Relaxed crystal structures

Mg5B2 (R-3m), relaxed in r2SCAN:
{"group": "R-3m", "cell": {"a": 3.089, "c": 44.117}, "sites": [["Mg", "3a", 0, 0, 0], ["Mg", "6c", 0, 0, 0.1194], ["Mg", "6c", 0, 0, 0.3933], ["B", "6c", 0, 0, 0.17]]}

Mg5B2 (P-6m2), relaxed in r2SCAN:
{"group": "P-6m2", "cell": {"a": 3.152, "c": 13.621}, "sites": [["B", "1c", "1/3", "2/3", 0], ["B", "1e", "2/3", "1/3", 0], ["Mg", "2g", 0, 0, 0.1204], ["Mg", "2h", "1/3", "2/3", 0.312], ["Mg", "1b", 0, 0, 0.5]]}

Mg5B2 (Cmmm), relaxed in r2SCAN:
{"group": "Cmmm", "cell": {"a": 3.145, "b": 20.564, "c": 3.617}, "sites": [["B", "4i", 0, 0.2346, 0], ["Mg", "4j", 0, 0.3127, 0.5], ["Mg", "4i", 0, 0.0939, 0], ["Mg", "2c", 0.5, 0, 0.5]]}

Mg5B2 (I4/mcm), relaxed in r2SCAN:
{"group": "I4/mcm", "cell": {"a": 6.238, "c": 12.42}, "sites": [["Mg", "4c", 0, 0, 0], ["Mg", "16l", 0.1761, 0.6761, 0.1391], ["B", "8h", 0.4071, 0.9071, 0]]}

Mg5B2 (C2/c), relaxed in r2SCAN:
{"group": "C2/c", "cell": {"a": 13.326, "b": 5.374, "c": 6.43, "beta": 99.53}, "sites": [["Mg", "8f", 0.0897, 0.1027, 0.4123], ["Mg", "8f", 0.2154, 0.5793, 0.3268], ["Mg", "4e", 0, 0.5705, 0.25], ["B", "8f", 0.1136, 0.2822, 0.0859]]}

Mg5B2 (P-6m2), relaxed in r2SCAN:
{"group": "P-6m2", "cell": {"a": 3.113, "c": 153.425}, "sites": [["B", "1c", "1/3", "2/3", 0], ["B", "1e", "2/3", "1/3", 0], ["B", "2h", "1/3", "2/3", 0.0228], ["B", "2i", "2/3", "1/3", 0.0228], ["B", "2h", "1/3", "2/3", 0.0456], ["B", "2i", "2/3", "1/3", 0.0456], ["B", "2h", "1/3", "2/3", 0.0684], ["B", "2i", "2/3", "1/3", 0.0684], ["B", "2h", "1/3", "2/3", 0.0912], ["B", "2i", "2/3", "1/3", 0.0912], ["B", "2h", "1/3", "2/3", 0.1139], ["B", "2i", "2/3", "1/3", 0.1139], ["Mg", "2g", 0, 0, 0.0114], ["Mg", "2g", 0, 0, 0.0342], ["Mg", "2g", 0, 0, 0.057], ["Mg", "2g", 0, 0, 0.0798], ["Mg", "2g", 0, 0, 0.1024], ["Mg", "2g", 0, 0, 0.1245], ["Mg", "2h", "1/3", "2/3", 0.1417], ["Mg", "2g", 0, 0, 0.1587], ["Mg", "2h", "1/3", "2/3", 0.1757], ["Mg", "2g", 0, 0, 0.1928], ["Mg", "2h", "1/3", "2/3", 0.2099], ["Mg", "2g", 0, 0, 0.227], ["Mg", "2h", "1/3", "2/3", 0.2441], ["Mg", "2g", 0, 0, 0.2611], ["Mg", "2h", "1/3", "2/3", 0.2782], ["Mg", "2g", 0, 0, 0.2952], ["Mg", "2h", "1/3", "2/3", 0.3123], ["Mg", "2g", 0, 0, 0.3294], ["Mg", "2h", "1/3", "2/3", 0.3464], ["Mg", "2g", 0, 0, 0.3635], ["Mg", "2h", "1/3", "2/3", 0.3805], ["Mg", "2g", 0, 0, 0.3976], ["Mg", "2h", "1/3", "2/3", 0.4147], ["Mg", "2g", 0, 0, 0.4317], ["Mg", "2h", "1/3", "2/3", 0.4488], ["Mg", "2g", 0, 0, 0.4659], ["Mg", "2h", "1/3", "2/3", 0.4829], ["Mg", "1b", 0, 0, 0.5]]}

Mg5B2 (Pmmm), relaxed in r2SCAN:
{"group": "Pmmm", "cell": {"a": 3.143, "b": 3.578, "c": 20.75}, "sites": [["Mg", "1e", 0, 0.5, 0], ["B", "2s", 0.5, 0, 0.0449], ["B", "2q", 0, 0, 0.082], ["Mg", "2t", 0.5, 0.5, 0.1231], ["Mg", "2q", 0, 0, 0.2144], ["Mg", "2t", 0.5, 0.5, 0.3087], ["Mg", "2q", 0, 0, 0.4042], ["Mg", "1h", 0.5, 0.5, 0.5]]}

Mg5B2 (R-3m), relaxed in r2SCAN:
{"group": "R-3m", "cell": {"a": 3.13, "c": 166.068}, "sites": [["Mg", "6c", 0, 0, 0.0551], ["Mg", "6c", 0, 0, 0.0865], ["Mg", "6c", 0, 0, 0.118], ["Mg", "6c", 0, 0, 0.1382], ["Mg", "6c", 0, 0, 0.1585], ["Mg", "6c", 0, 0, 0.3098], ["Mg", "6c", 0, 0, 0.3412], ["Mg", "6c", 0, 0, 0.3727], ["Mg", "6c", 0, 0, 0.4041], ["Mg", "6c", 0, 0, 0.4354], ["B", "6c", 0, 0, 0.1847], ["B", "6c", 0, 0, 0.2055], ["B", "6c", 0, 0, 0.4611], ["B", "6c", 0, 0, 0.4819]]}
